Relaxed structures from a DFT study of these cases:
- a single W adatom on bare TiN(100)
- a 2-atom W cluster on bare TiN(100)
- a 3-atom W cluster on bare TiN(100)
- a 4-atom W cluster on bare TiN(100)
- a 5-atom W cluster on bare TiN(100)
- a 6-atom W cluster on bare TiN(100)

They can include metastable forms and reference structures, such as a clean host or a free molecule. Learned potentials proposed many of the starting structures, and made any amorphous part.

A slab (N52Ti52W, net moment 0.5 μB), relaxed in r2SCAN+rVV10 with the first 52 atoms held:
105
Lattice="10.77 0 0 0 10.77 0 0 0 24.9" pbc="T T F"
N 0 0 2
Ti 2.071 0.414 2
N 4.142 0.828 2
Ti 6.214 1.243 2
N 8.285 1.657 2
Ti 10.356 2.071 2
N 1.657 2.485 2
Ti 3.728 2.9 2
N 5.799 3.314 2
Ti 7.87 3.728 2
N 9.942 4.142 2
Ti 1.243 4.556 2
N 3.314 4.971 2
Ti 5.385 5.385 2
N 7.456 5.799 2
Ti 9.527 6.214 2
N 0.828 6.628 2
Ti 2.9 7.042 2
N 4.971 7.456 2
Ti 7.042 7.87 2
N 9.113 8.285 2
Ti 0.414 8.699 2
N 2.485 9.113 2
Ti 4.556 9.527 2
N 6.628 9.942 2
Ti 8.699 10.356 2
Ti 0 0 4.112
N 2.071 0.414 4.112
Ti 4.142 0.828 4.112
N 6.214 1.243 4.112
Ti 8.285 1.657 4.112
N 10.356 2.071 4.112
Ti 1.657 2.485 4.112
N 3.728 2.9 4.112
Ti 5.799 3.314 4.112
N 7.87 3.728 4.112
Ti 9.942 4.142 4.112
N 1.243 4.556 4.112
Ti 3.314 4.971 4.112
N 5.385 5.385 4.112
Ti 7.456 5.799 4.112
N 9.527 6.214 4.112
Ti 0.828 6.628 4.112
N 2.9 7.042 4.112
Ti 4.971 7.456 4.112
N 7.042 7.87 4.112
Ti 9.113 8.285 4.112
N 0.414 8.699 4.112
Ti 2.485 9.113 4.112
N 4.556 9.527 4.112
Ti 6.628 9.942 4.112
N 8.699 10.356 4.112
N 0 0.001 6.241
Ti 2.071 0.414 6.223
N 4.144 0.828 6.24
Ti 6.223 1.256 6.226
Ti 10.342 2.081 6.227
N 1.657 2.484 6.241
Ti 3.732 2.902 6.22
Ti 1.238 4.554 6.22
N 3.314 4.972 6.241
Ti 5.399 5.375 6.227
Ti 9.518 6.2 6.226
N 0.827 6.628 6.24
Ti 2.9 7.043 6.222
N 4.971 7.455 6.24
Ti 7.044 7.866 6.22
N 9.114 8.284 6.241
Ti 0.415 8.698 6.223
N 2.485 9.113 6.236
Ti 4.556 9.528 6.222
N 6.626 9.942 6.241
Ti 8.697 10.36 6.22
N 8.286 1.652 6.261
N 5.794 3.313 6.261
Ti 7.87 3.728 6.297
N 9.947 4.144 6.261
N 7.455 5.804 6.261
Ti 4.136 0.815 8.232
Ti 1.664 2.477 8.233
N 7.87 3.728 8.229
Ti 3.307 4.979 8.233
Ti 0.834 6.641 8.232
Ti 4.957 7.462 8.232
Ti 9.121 8.291 8.233
Ti 2.485 9.113 8.233
Ti 6.619 9.935 8.233
Ti 0.013 10.764 8.233
N 2.071 0.412 8.39
N 6.192 1.208 8.352
Ti 8.292 1.622 8.353
N 10.39 2.049 8.352
N 3.727 2.898 8.403
Ti 5.764 3.306 8.353
Ti 9.977 4.15 8.353
N 1.244 4.558 8.403
N 5.351 5.407 8.352
Ti 7.448 5.834 8.353
N 9.549 6.248 8.352
N 2.9 7.045 8.39
N 7.041 7.872 8.403
N 0.417 8.699 8.391
N 4.554 9.527 8.39
N 8.7 10.354 8.403
W 7.87 3.728 10.119

A slab (N52Ti52W, net moment 0.5 μB), relaxed in r2SCAN+rVV10 with the first 52 atoms held:
105
Lattice="10.77 0 0 0 10.77 0 0 0 24.9" pbc="T T F"
N 0 0 2
Ti 2.071 0.414 2
N 4.142 0.828 2
Ti 6.214 1.243 2
N 8.285 1.657 2
Ti 10.356 2.071 2
N 1.657 2.485 2
Ti 3.728 2.9 2
N 5.799 3.314 2
Ti 7.87 3.728 2
N 9.942 4.142 2
Ti 1.243 4.556 2
N 3.314 4.971 2
Ti 5.385 5.385 2
N 7.456 5.799 2
Ti 9.527 6.214 2
N 0.828 6.628 2
Ti 2.9 7.042 2
N 4.971 7.456 2
Ti 7.042 7.87 2
N 9.113 8.285 2
Ti 0.414 8.699 2
N 2.485 9.113 2
Ti 4.556 9.527 2
N 6.628 9.942 2
Ti 8.699 10.356 2
Ti 0 0 4.112
N 2.071 0.414 4.112
Ti 4.142 0.828 4.112
N 6.214 1.243 4.112
Ti 8.285 1.657 4.112
N 10.356 2.071 4.112
Ti 1.657 2.485 4.112
N 3.728 2.9 4.112
Ti 5.799 3.314 4.112
N 7.87 3.728 4.112
Ti 9.942 4.142 4.112
N 1.243 4.556 4.112
Ti 3.314 4.971 4.112
N 5.385 5.385 4.112
Ti 7.456 5.799 4.112
N 9.527 6.214 4.112
Ti 0.828 6.628 4.112
N 2.9 7.042 4.112
Ti 4.971 7.456 4.112
N 7.042 7.87 4.112
Ti 9.113 8.285 4.112
N 0.414 8.699 4.112
Ti 2.485 9.113 4.112
N 4.556 9.527 4.112
Ti 6.628 9.942 4.112
N 8.699 10.356 4.112
Ti 2.076 0.416 6.22
Ti 10.351 2.069 6.22
N 1.657 2.487 6.24
Ti 3.742 2.89 6.226
Ti 7.861 3.714 6.226
N 9.94 4.142 6.24
Ti 1.244 4.557 6.223
N 3.314 4.969 6.24
Ti 5.387 5.38 6.22
N 7.458 5.799 6.24
Ti 9.528 6.213 6.223
N 0.828 6.628 6.236
Ti 2.899 7.043 6.223
N 4.969 7.456 6.24
Ti 7.04 7.875 6.22
N 9.113 8.286 6.24
Ti 0.413 8.698 6.223
N 2.487 9.113 6.24
Ti 4.566 9.541 6.226
Ti 8.685 10.366 6.226
N 0 10.768 6.24
N 4.137 0.827 6.261
Ti 6.213 1.243 6.292
N 8.29 1.658 6.262
N 5.798 3.319 6.261
N 6.629 9.937 6.261
N 6.214 1.243 8.225
Ti 1.652 2.493 8.233
Ti 9.948 4.155 8.232
Ti 3.301 4.978 8.232
Ti 7.464 5.804 8.233
Ti 0.828 6.628 8.232
Ti 4.963 7.451 8.233
Ti 9.126 8.278 8.232
Ti 2.479 9.1 8.232
Ti 0.005 10.762 8.233
N 2.07 0.413 8.402
Ti 4.113 0.82 8.356
Ti 8.315 1.666 8.355
N 10.356 2.072 8.402
N 3.693 2.922 8.351
Ti 5.791 3.344 8.355
N 7.893 3.763 8.351
N 1.243 4.559 8.39
N 5.384 5.386 8.402
N 9.53 6.213 8.39
N 2.897 7.042 8.39
N 7.043 7.87 8.402
N 0.414 8.697 8.39
N 4.534 9.492 8.351
Ti 6.636 9.912 8.355
N 8.734 10.334 8.351
W 6.212 1.242 10.117

A slab (N52Ti52W), relaxed in RPBE with the first 52 atoms held:
105
Lattice="10.77 0 0 0 10.77 0 0 0 24.9" pbc="T T F"
N 0 0 2
Ti 2.071 0.414 2
N 4.142 0.828 2
Ti 6.214 1.243 2
N 8.285 1.657 2
Ti 10.356 2.071 2
N 1.657 2.485 2
Ti 3.728 2.9 2
N 5.799 3.314 2
Ti 7.87 3.728 2
N 9.942 4.142 2
Ti 1.243 4.556 2
N 3.314 4.971 2
Ti 5.385 5.385 2
N 7.456 5.799 2
Ti 9.527 6.214 2
N 0.828 6.628 2
Ti 2.9 7.042 2
N 4.971 7.456 2
Ti 7.042 7.87 2
N 9.113 8.285 2
Ti 0.414 8.699 2
N 2.485 9.113 2
Ti 4.556 9.527 2
N 6.628 9.942 2
Ti 8.699 10.356 2
Ti 0 0 4.112
N 2.071 0.414 4.112
Ti 4.142 0.828 4.112
N 6.214 1.243 4.112
Ti 8.285 1.657 4.112
N 10.356 2.071 4.112
Ti 1.657 2.485 4.112
N 3.728 2.9 4.112
Ti 5.799 3.314 4.112
N 7.87 3.728 4.112
Ti 9.942 4.142 4.112
N 1.243 4.556 4.112
Ti 3.314 4.971 4.112
N 5.385 5.385 4.112
Ti 7.456 5.799 4.112
N 9.527 6.214 4.112
Ti 0.828 6.628 4.112
N 2.9 7.042 4.112
Ti 4.971 7.456 4.112
N 7.042 7.87 4.112
Ti 9.113 8.285 4.112
N 0.414 8.699 4.112
Ti 2.485 9.113 4.112
N 4.556 9.527 4.112
Ti 6.628 9.942 4.112
N 8.699 10.356 4.112
N 0.001 0.002 6.278
Ti 2.071 0.415 6.267
N 4.144 0.828 6.278
Ti 6.223 1.256 6.278
N 8.286 1.652 6.304
Ti 10.342 2.08 6.278
N 1.657 2.484 6.278
Ti 3.733 2.902 6.263
N 5.795 3.313 6.304
Ti 7.87 3.728 6.343
N 9.946 4.144 6.304
Ti 1.238 4.554 6.263
N 3.314 4.972 6.278
Ti 5.398 5.376 6.278
N 7.455 5.804 6.304
Ti 9.518 6.2 6.278
N 0.827 6.629 6.278
Ti 2.9 7.041 6.266
N 4.97 7.455 6.278
Ti 7.044 7.865 6.263
N 9.114 8.285 6.278
Ti 0.414 8.699 6.267
N 2.485 9.113 6.273
Ti 4.557 9.527 6.266
N 6.626 9.941 6.278
Ti 8.696 10.361 6.264
Ti 4.134 0.812 8.299
Ti 1.664 2.475 8.3
N 7.87 3.728 8.293
Ti 3.307 4.981 8.299
Ti 0.837 6.644 8.299
Ti 4.955 7.464 8.299
Ti 9.123 8.292 8.3
Ti 2.485 9.113 8.298
Ti 6.618 9.935 8.299
Ti 0.016 10.762 8.299
N 6.188 1.202 8.433
Ti 8.292 1.629 8.437
N 10.397 2.045 8.433
Ti 5.771 3.306 8.437
Ti 9.97 4.15 8.437
N 5.344 5.411 8.433
Ti 7.449 5.828 8.437
N 9.553 6.255 8.433
N 2.071 0.412 8.48
N 3.728 2.899 8.494
N 1.243 4.557 8.494
N 2.9 7.044 8.48
N 7.042 7.87 8.494
N 0.416 8.699 8.48
N 4.554 9.527 8.48
N 8.699 10.356 8.494
W 7.87 3.728 10.199

A slab (N52Ti52W), relaxed in PBEsol with the first 52 atoms held:
105
Lattice="10.77 0 0 0 10.77 0 0 0 24.9" pbc="T T F"
N 0 0 2
Ti 2.071 0.414 2
N 4.142 0.828 2
Ti 6.214 1.243 2
N 8.285 1.657 2
Ti 10.356 2.071 2
N 1.657 2.485 2
Ti 3.728 2.9 2
N 5.799 3.314 2
Ti 7.87 3.728 2
N 9.942 4.142 2
Ti 1.243 4.556 2
N 3.314 4.971 2
Ti 5.385 5.385 2
N 7.456 5.799 2
Ti 9.527 6.214 2
N 0.828 6.628 2
Ti 2.9 7.042 2
N 4.971 7.456 2
Ti 7.042 7.87 2
N 9.113 8.285 2
Ti 0.414 8.699 2
N 2.485 9.113 2
Ti 4.556 9.527 2
N 6.628 9.942 2
Ti 8.699 10.356 2
Ti 0 0 4.112
N 2.071 0.414 4.112
Ti 4.142 0.828 4.112
N 6.214 1.243 4.112
Ti 8.285 1.657 4.112
N 10.356 2.071 4.112
Ti 1.657 2.485 4.112
N 3.728 2.9 4.112
Ti 5.799 3.314 4.112
N 7.87 3.728 4.112
Ti 9.942 4.142 4.112
N 1.243 4.556 4.112
Ti 3.314 4.971 4.112
N 5.385 5.385 4.112
Ti 7.456 5.799 4.112
N 9.527 6.214 4.112
Ti 0.828 6.628 4.112
N 2.9 7.042 4.112
Ti 4.971 7.456 4.112
N 7.042 7.87 4.112
Ti 9.113 8.285 4.112
N 0.414 8.699 4.112
Ti 2.485 9.113 4.112
N 4.556 9.527 4.112
Ti 6.628 9.942 4.112
N 8.699 10.356 4.112
N 0.001 0.002 6.22
Ti 2.071 0.414 6.201
N 4.144 0.828 6.22
Ti 6.224 1.258 6.213
N 8.286 1.65 6.241
Ti 10.341 2.082 6.213
N 1.657 2.483 6.22
Ti 3.734 2.903 6.201
N 5.792 3.312 6.241
N 9.948 4.144 6.241
Ti 1.237 4.554 6.201
N 3.314 4.973 6.22
Ti 5.4 5.375 6.213
N 7.455 5.806 6.241
Ti 9.517 6.198 6.213
N 0.827 6.629 6.22
Ti 2.899 7.042 6.201
N 4.97 7.455 6.22
Ti 7.045 7.865 6.201
N 9.115 8.285 6.22
Ti 0.415 8.699 6.201
N 2.485 9.113 6.216
Ti 4.556 9.527 6.201
N 6.626 9.942 6.22
Ti 8.696 10.361 6.201
Ti 7.87 3.728 6.262
Ti 4.137 0.813 8.196
Ti 1.662 2.475 8.196
N 7.87 3.728 8.182
Ti 3.308 4.982 8.196
Ti 0.834 6.643 8.196
Ti 4.955 7.462 8.196
Ti 9.124 8.29 8.197
Ti 2.485 9.113 8.194
Ti 6.617 9.936 8.196
Ti 0.016 10.764 8.196
N 6.186 1.2 8.324
Ti 8.291 1.629 8.312
N 10.399 2.044 8.324
Ti 5.771 3.307 8.312
Ti 9.97 4.149 8.312
N 5.342 5.412 8.324
Ti 7.449 5.828 8.312
N 9.555 6.257 8.324
N 2.072 0.412 8.358
N 3.729 2.9 8.369
N 1.242 4.557 8.369
N 2.899 7.044 8.358
N 7.042 7.869 8.369
N 0.416 8.7 8.358
N 4.554 9.527 8.358
N 8.699 10.357 8.369
W 7.87 3.728 10.046

A slab (N52Ti52W2, net moment 0.6 μB), relaxed in r2SCAN+rVV10 with the first 52 atoms held:
106
Lattice="10.77 0 0 0 10.77 0 0 0 24.9" pbc="T T F"
N 0 0 2
Ti 2.071 0.414 2
N 4.142 0.828 2
Ti 6.214 1.243 2
N 8.285 1.657 2
Ti 10.356 2.071 2
N 1.657 2.485 2
Ti 3.728 2.9 2
N 5.799 3.314 2
Ti 7.87 3.728 2
N 9.942 4.142 2
Ti 1.243 4.556 2
N 3.314 4.971 2
Ti 5.385 5.385 2
N 7.456 5.799 2
Ti 9.527 6.214 2
N 0.828 6.628 2
Ti 2.9 7.042 2
N 4.971 7.456 2
Ti 7.042 7.87 2
N 9.113 8.285 2
Ti 0.414 8.699 2
N 2.485 9.113 2
Ti 4.556 9.527 2
N 6.628 9.942 2
Ti 8.699 10.356 2
Ti 0 0 4.112
N 2.071 0.414 4.112
Ti 4.142 0.828 4.112
N 6.214 1.243 4.112
Ti 8.285 1.657 4.112
N 10.356 2.071 4.112
Ti 1.657 2.485 4.112
N 3.728 2.9 4.112
Ti 5.799 3.314 4.112
N 7.87 3.728 4.112
Ti 9.942 4.142 4.112
N 1.243 4.556 4.112
Ti 3.314 4.971 4.112
N 5.385 5.385 4.112
Ti 7.456 5.799 4.112
N 9.527 6.214 4.112
Ti 0.828 6.628 4.112
N 2.9 7.042 4.112
Ti 4.971 7.456 4.112
N 7.042 7.87 4.112
Ti 9.113 8.285 4.112
N 0.414 8.699 4.112
Ti 2.485 9.113 4.112
N 4.556 9.527 4.112
Ti 6.628 9.942 4.112
N 8.699 10.356 4.112
Ti 2.054 0.422 6.228
N 4.138 0.827 6.239
Ti 6.217 1.255 6.213
Ti 3.728 2.9 6.228
Ti 1.239 4.545 6.213
N 3.318 4.973 6.239
Ti 5.403 5.377 6.228
Ti 9.517 6.203 6.214
N 0.833 6.635 6.235
Ti 2.911 7.047 6.211
N 4.973 7.452 6.233
Ti 7.038 7.855 6.217
N 9.113 8.285 6.237
Ti 0.419 8.715 6.218
N 2.484 9.117 6.233
Ti 4.545 9.523 6.211
N 6.623 9.934 6.235
Ti 8.709 10.366 6.214
N 10.766 0.005 6.257
N 8.279 1.652 6.254
Ti 10.343 2.079 6.323
N 1.656 2.488 6.258
N 5.8 3.311 6.258
Ti 7.883 3.72 6.323
N 9.947 4.147 6.254
N 7.46 5.794 6.258
Ti 4.144 0.811 8.232
Ti 3.313 4.989 8.232
Ti 0.851 6.67 8.224
Ti 4.961 7.449 8.231
Ti 9.113 8.285 8.228
Ti 2.496 9.12 8.231
Ti 6.606 9.899 8.224
N 10.351 2.075 8.344
Ti 1.725 2.492 8.289
Ti 5.731 3.308 8.288
N 7.875 3.723 8.343
Ti 7.445 5.857 8.289
Ti 0.013 10.712 8.288
N 2.073 0.409 8.385
N 6.182 1.195 8.354
Ti 8.203 1.543 8.351
N 3.728 2.9 8.418
Ti 10.023 4.256 8.351
N 1.274 4.605 8.353
N 5.383 5.39 8.385
N 9.557 6.255 8.355
N 2.909 7.051 8.381
N 7.037 7.866 8.398
N 0.419 8.703 8.398
N 4.548 9.519 8.381
N 8.67 10.315 8.355
W 10.056 2.275 10.285
W 8.167 3.519 10.285

A slab (N52Ti52W2), relaxed in RPBE with the first 52 atoms held:
106
Lattice="10.77 0 0 0 10.77 0 0 0 24.9" pbc="T T F"
N 0 0 2
Ti 2.071 0.414 2
N 4.142 0.828 2
Ti 6.214 1.243 2
N 8.285 1.657 2
Ti 10.356 2.071 2
N 1.657 2.485 2
Ti 3.728 2.9 2
N 5.799 3.314 2
Ti 7.87 3.728 2
N 9.942 4.142 2
Ti 1.243 4.556 2
N 3.314 4.971 2
Ti 5.385 5.385 2
N 7.456 5.799 2
Ti 9.527 6.214 2
N 0.828 6.628 2
Ti 2.9 7.042 2
N 4.971 7.456 2
Ti 7.042 7.87 2
N 9.113 8.285 2
Ti 0.414 8.699 2
N 2.485 9.113 2
Ti 4.556 9.527 2
N 6.628 9.942 2
Ti 8.699 10.356 2
Ti 0 0 4.112
N 2.071 0.414 4.112
Ti 4.142 0.828 4.112
N 6.214 1.243 4.112
Ti 8.285 1.657 4.112
N 10.356 2.071 4.112
Ti 1.657 2.485 4.112
N 3.728 2.9 4.112
Ti 5.799 3.314 4.112
N 7.87 3.728 4.112
Ti 9.942 4.142 4.112
N 1.243 4.556 4.112
Ti 3.314 4.971 4.112
N 5.385 5.385 4.112
Ti 7.456 5.799 4.112
N 9.527 6.214 4.112
Ti 0.828 6.628 4.112
N 2.9 7.042 4.112
Ti 4.971 7.456 4.112
N 7.042 7.87 4.112
Ti 9.113 8.285 4.112
N 0.414 8.699 4.112
Ti 2.485 9.113 4.112
N 4.556 9.527 4.112
Ti 6.628 9.942 4.112
N 8.699 10.356 4.112
N 10.765 0.007 6.296
Ti 2.055 0.422 6.275
N 4.139 0.827 6.275
Ti 6.217 1.254 6.258
N 8.281 1.655 6.304
N 1.655 2.488 6.298
Ti 3.728 2.9 6.274
N 5.801 3.312 6.298
N 9.945 4.145 6.304
Ti 1.239 4.546 6.258
N 3.317 4.972 6.275
Ti 5.401 5.377 6.275
N 7.461 5.793 6.296
Ti 9.519 6.203 6.26
N 0.833 6.634 6.272
Ti 2.91 7.046 6.253
N 4.973 7.452 6.27
Ti 7.037 7.855 6.262
N 9.113 8.285 6.273
Ti 0.419 8.714 6.262
N 2.484 9.117 6.27
Ti 4.546 9.523 6.253
N 6.623 9.935 6.272
Ti 8.707 10.366 6.26
Ti 10.343 2.079 6.39
Ti 7.883 3.72 6.39
Ti 4.14 0.81 8.297
Ti 3.316 4.99 8.297
Ti 0.853 6.67 8.29
Ti 4.961 7.451 8.295
Ti 9.113 8.285 8.292
Ti 2.495 9.118 8.296
Ti 6.603 9.899 8.29
N 6.181 1.196 8.443
Ti 8.201 1.54 8.434
N 10.351 2.075 8.446
Ti 1.728 2.49 8.356
Ti 5.728 3.309 8.356
N 7.875 3.724 8.446
Ti 10.025 4.259 8.434
N 1.276 4.603 8.443
Ti 7.439 5.862 8.354
N 9.555 6.255 8.444
N 8.671 10.314 8.444
Ti 0.017 10.708 8.354
N 2.074 0.408 8.475
N 3.728 2.9 8.509
N 5.383 5.391 8.475
N 2.909 7.05 8.467
N 7.036 7.869 8.487
N 0.42 8.7 8.487
N 4.548 9.519 8.467
W 10.064 2.265 10.403
W 8.162 3.534 10.402

A slab (N52Ti52W2), relaxed in PBEsol with the first 52 atoms held:
106
Lattice="10.77 0 0 0 10.77 0 0 0 24.9" pbc="T T F"
N 0 0 2
Ti 2.071 0.414 2
N 4.142 0.828 2
Ti 6.214 1.243 2
N 8.285 1.657 2
Ti 10.356 2.071 2
N 1.657 2.485 2
Ti 3.728 2.9 2
N 5.799 3.314 2
Ti 7.87 3.728 2
N 9.942 4.142 2
Ti 1.243 4.556 2
N 3.314 4.971 2
Ti 5.385 5.385 2
N 7.456 5.799 2
Ti 9.527 6.214 2
N 0.828 6.628 2
Ti 2.9 7.042 2
N 4.971 7.456 2
Ti 7.042 7.87 2
N 9.113 8.285 2
Ti 0.414 8.699 2
N 2.485 9.113 2
Ti 4.556 9.527 2
N 6.628 9.942 2
Ti 8.699 10.356 2
Ti 0 0 4.112
N 2.071 0.414 4.112
Ti 4.142 0.828 4.112
N 6.214 1.243 4.112
Ti 8.285 1.657 4.112
N 10.356 2.071 4.112
Ti 1.657 2.485 4.112
N 3.728 2.9 4.112
Ti 5.799 3.314 4.112
N 7.87 3.728 4.112
Ti 9.942 4.142 4.112
N 1.243 4.556 4.112
Ti 3.314 4.971 4.112
N 5.385 5.385 4.112
Ti 7.456 5.799 4.112
N 9.527 6.214 4.112
Ti 0.828 6.628 4.112
N 2.9 7.042 4.112
Ti 4.971 7.456 4.112
N 7.042 7.87 4.112
Ti 9.113 8.285 4.112
N 0.414 8.699 4.112
Ti 2.485 9.113 4.112
N 4.556 9.527 4.112
Ti 6.628 9.942 4.112
N 8.699 10.356 4.112
N 10.767 0.004 6.234
Ti 2.054 0.422 6.209
N 4.138 0.826 6.218
Ti 6.216 1.255 6.194
N 8.278 1.651 6.236
N 1.658 2.487 6.235
Ti 3.728 2.9 6.205
N 5.799 3.312 6.235
N 9.948 4.148 6.235
Ti 1.24 4.545 6.194
N 3.318 4.973 6.218
Ti 5.402 5.378 6.209
N 7.46 5.795 6.234
Ti 9.518 6.204 6.196
N 0.833 6.635 6.215
Ti 2.911 7.047 6.19
N 4.972 7.452 6.214
Ti 7.038 7.854 6.197
N 9.113 8.285 6.215
Ti 0.418 8.715 6.197
N 2.484 9.117 6.214
Ti 4.545 9.522 6.19
N 6.623 9.934 6.215
Ti 8.709 10.365 6.196
Ti 10.342 2.079 6.296
Ti 7.884 3.721 6.296
Ti 4.143 0.81 8.194
Ti 1.729 2.49 8.242
Ti 5.727 3.309 8.242
Ti 3.314 4.989 8.194
Ti 7.44 5.861 8.241
Ti 0.851 6.669 8.189
Ti 4.961 7.45 8.194
Ti 9.113 8.285 8.191
Ti 2.495 9.119 8.194
Ti 6.605 9.901 8.189
Ti 0.016 10.708 8.241
N 6.181 1.195 8.329
Ti 8.199 1.536 8.305
N 10.348 2.077 8.317
N 7.878 3.722 8.317
Ti 10.027 4.263 8.305
N 1.275 4.605 8.329
N 9.556 6.256 8.331
N 2.909 7.051 8.347
N 4.547 9.518 8.347
N 8.67 10.314 8.331
N 2.072 0.41 8.357
N 3.728 2.9 8.381
N 5.384 5.39 8.357
N 7.036 7.868 8.363
N 0.42 8.701 8.364
W 10.058 2.272 10.233
W 8.168 3.527 10.233

A slab (N52Ti52W3, net moment 2.1 μB), relaxed in r2SCAN+rVV10 with the first 52 atoms held:
107
Lattice="10.77 0 0 0 10.77 0 0 0 24.9" pbc="T T F"
N 0 0 2
Ti 2.071 0.414 2
N 4.142 0.828 2
Ti 6.214 1.243 2
N 8.285 1.657 2
Ti 10.356 2.071 2
N 1.657 2.485 2
Ti 3.728 2.9 2
N 5.799 3.314 2
Ti 7.87 3.728 2
N 9.942 4.142 2
Ti 1.243 4.556 2
N 3.314 4.971 2
Ti 5.385 5.385 2
N 7.456 5.799 2
Ti 9.527 6.214 2
N 0.828 6.628 2
Ti 2.9 7.042 2
N 4.971 7.456 2
Ti 7.042 7.87 2
N 9.113 8.285 2
Ti 0.414 8.699 2
N 2.485 9.113 2
Ti 4.556 9.527 2
N 6.628 9.942 2
Ti 8.699 10.356 2
Ti 0 0 4.112
N 2.071 0.414 4.112
Ti 4.142 0.828 4.112
N 6.214 1.243 4.112
Ti 8.285 1.657 4.112
N 10.356 2.071 4.112
Ti 1.657 2.485 4.112
N 3.728 2.9 4.112
Ti 5.799 3.314 4.112
N 7.87 3.728 4.112
Ti 9.942 4.142 4.112
N 1.243 4.556 4.112
Ti 3.314 4.971 4.112
N 5.385 5.385 4.112
Ti 7.456 5.799 4.112
N 9.527 6.214 4.112
Ti 0.828 6.628 4.112
N 2.9 7.042 4.112
Ti 4.971 7.456 4.112
N 7.042 7.87 4.112
Ti 9.113 8.285 4.112
N 0.414 8.699 4.112
Ti 2.485 9.113 4.112
N 4.556 9.527 4.112
Ti 6.628 9.942 4.112
N 8.699 10.356 4.112
Ti 2.072 0.419 6.226
N 8.285 1.65 6.204
Ti 3.728 2.893 6.223
Ti 1.234 4.553 6.218
N 3.311 4.975 6.237
Ti 5.398 5.38 6.217
N 7.455 5.803 6.243
Ti 9.52 6.195 6.211
N 0.831 6.63 6.233
Ti 2.905 7.051 6.21
N 4.97 7.459 6.235
Ti 7.038 7.864 6.223
N 9.116 8.279 6.232
Ti 0.42 8.702 6.212
N 2.488 9.117 6.235
Ti 4.556 9.54 6.221
Ti 8.698 10.36 6.191
N 0.005 0.001 6.255
N 4.142 0.832 6.265
Ti 6.209 1.255 6.318
Ti 10.354 2.081 6.317
N 1.655 2.488 6.264
N 5.792 3.316 6.268
Ti 7.87 3.73 6.282
N 9.947 4.142 6.268
N 6.624 9.941 6.256
Ti 3.286 5.004 8.231
Ti 0.841 6.66 8.229
Ti 4.949 7.462 8.233
Ti 9.127 8.286 8.224
Ti 2.493 9.108 8.234
Ti 4.091 0.797 8.292
Ti 8.307 1.532 8.284
Ti 1.713 2.498 8.288
N 7.86 3.77 8.285
Ti 7.44 5.89 8.266
Ti 6.632 9.863 8.291
N 8.716 10.285 8.283
Ti 0.029 10.701 8.287
N 2.078 0.408 8.397
N 6.207 1.245 8.386
N 10.358 2.072 8.387
N 3.704 2.922 8.396
Ti 5.681 3.377 8.36
Ti 10.026 4.236 8.363
N 1.256 4.591 8.382
N 5.362 5.405 8.373
N 9.544 6.229 8.368
N 2.9 7.054 8.38
N 7.039 7.874 8.411
N 0.422 8.693 8.393
N 4.546 9.52 8.382
W 7.91 3.515 10.243
W 6.741 1.466 10.299
W 9.78 2.079 10.301

A slab (N52Ti52W3, net moment 0.9 μB), relaxed in RPBE with the first 52 atoms held:
107
Lattice="10.77 0 0 0 10.77 0 0 0 24.9" pbc="T T F"
N 0 0 2
Ti 2.071 0.414 2
N 4.142 0.828 2
Ti 6.214 1.243 2
N 8.285 1.657 2
Ti 10.356 2.071 2
N 1.657 2.485 2
Ti 3.728 2.9 2
N 5.799 3.314 2
Ti 7.87 3.728 2
N 9.942 4.142 2
Ti 1.243 4.556 2
N 3.314 4.971 2
Ti 5.385 5.385 2
N 7.456 5.799 2
Ti 9.527 6.214 2
N 0.828 6.628 2
Ti 2.9 7.042 2
N 4.971 7.456 2
Ti 7.042 7.87 2
N 9.113 8.285 2
Ti 0.414 8.699 2
N 2.485 9.113 2
Ti 4.556 9.527 2
N 6.628 9.942 2
Ti 8.699 10.356 2
Ti 0 0 4.112
N 2.071 0.414 4.112
Ti 4.142 0.828 4.112
N 6.214 1.243 4.112
Ti 8.285 1.657 4.112
N 10.356 2.071 4.112
Ti 1.657 2.485 4.112
N 3.728 2.9 4.112
Ti 5.799 3.314 4.112
N 7.87 3.728 4.112
Ti 9.942 4.142 4.112
N 1.243 4.556 4.112
Ti 3.314 4.971 4.112
N 5.385 5.385 4.112
Ti 7.456 5.799 4.112
N 9.527 6.214 4.112
Ti 0.828 6.628 4.112
N 2.9 7.042 4.112
Ti 4.971 7.456 4.112
N 7.042 7.87 4.112
Ti 9.113 8.285 4.112
N 0.414 8.699 4.112
Ti 2.485 9.113 4.112
N 4.556 9.527 4.112
Ti 6.628 9.942 4.112
N 8.699 10.356 4.112
Ti 8.698 10.364 6.236
N 0.004 0.003 6.293
Ti 2.071 0.417 6.271
N 4.142 0.832 6.305
N 8.285 1.652 6.256
N 1.654 2.488 6.303
Ti 3.728 2.895 6.27
N 5.794 3.316 6.315
Ti 7.871 3.729 6.339
N 9.945 4.141 6.315
Ti 1.235 4.554 6.264
N 3.312 4.975 6.273
Ti 5.395 5.381 6.261
N 7.455 5.802 6.282
Ti 9.522 6.196 6.253
N 0.831 6.63 6.269
Ti 2.905 7.05 6.252
N 4.97 7.459 6.27
Ti 7.037 7.865 6.265
N 9.115 8.281 6.268
Ti 0.421 8.701 6.254
N 2.489 9.117 6.27
Ti 4.556 9.539 6.266
N 6.624 9.943 6.295
Ti 6.21 1.255 6.375
Ti 10.353 2.083 6.376
Ti 3.288 5.004 8.297
Ti 7.44 5.894 8.328
Ti 0.841 6.66 8.294
Ti 4.95 7.464 8.296
Ti 9.126 8.284 8.286
Ti 2.493 9.108 8.299
Ti 0.029 10.701 8.347
Ti 4.086 0.795 8.356
Ti 8.306 1.537 8.367
Ti 1.716 2.496 8.351
Ti 5.68 3.376 8.435
N 7.86 3.77 8.378
Ti 10.03 4.237 8.438
Ti 6.63 9.865 8.352
N 8.716 10.287 8.373
N 2.076 0.407 8.488
N 6.206 1.245 8.488
N 10.358 2.073 8.49
N 3.704 2.919 8.492
N 1.26 4.59 8.476
N 5.363 5.407 8.462
N 9.543 6.231 8.459
N 2.901 7.054 8.466
N 7.039 7.875 8.501
N 0.422 8.692 8.481
N 4.544 9.519 8.472
W 6.725 1.472 10.424
W 9.789 2.089 10.426
W 7.907 3.531 10.359
